Relaxed structures from a DFT study of gaseous Te(OMe)2; name: dimethoxotellurium

They can include metastable forms and fragments. An ion may have rearranged or come apart. Learned potentials proposed many of the starting structures.

The neutral form of Te(OMe)2 (2 C, 6 H, 2 O and 1 Te atoms, singlet), relaxed in ωB97X-D3(BJ):
11
pbc="F F F"
Te 1.271 -0.194 1.21
C -1.551 -0.724 1.221
O -0.296 -1.264 0.817
H -1.762 0.214 0.698
H -1.579 -0.544 2.301
H -2.315 -1.459 0.958
C 1.261 0.768 -1.497
O 0.988 1.155 -0.153
H 0.597 -0.041 -1.816
H 2.3 0.444 -1.615
H 1.083 1.645 -2.125

The cation of Te(OMe)2 (2 C, 6 H, 2 O and 1 Te atoms, charge +1, doublet), relaxed in ωB97X-D3(BJ):
11
pbc="F F F"
Te 1.04 -0.943 0.991
C -1.811 -1.182 0.302
O -0.654 -1.712 1.016
H -1.616 -1.179 -0.77
H -2.036 -0.176 0.654
H -2.619 -1.867 0.546
C 1.607 1.461 -0.563
O 0.609 0.48 -0.154
H 2.421 0.973 -1.1
H 1.979 2.005 0.306
H 1.08 2.141 -1.228

The anion of Te(OMe)2 (2 C, 6 H, 2 O and 1 Te atoms, charge -1, doublet), relaxed in ωB97X-D3(BJ):
11
pbc="F F F"
Te 0.773 -0.701 -0.336
C -1.881 -0.995 -1.803
O -0.569 -1.441 -1.821
H -2.132 -0.459 -0.869
H -2.096 -0.302 -2.638
H -2.591 -1.837 -1.898
C 1.686 1.167 1.891
O 2.158 0.207 1.01
H 2.022 0.964 2.924
H 2.048 2.18 1.632
H 0.582 1.216 1.91
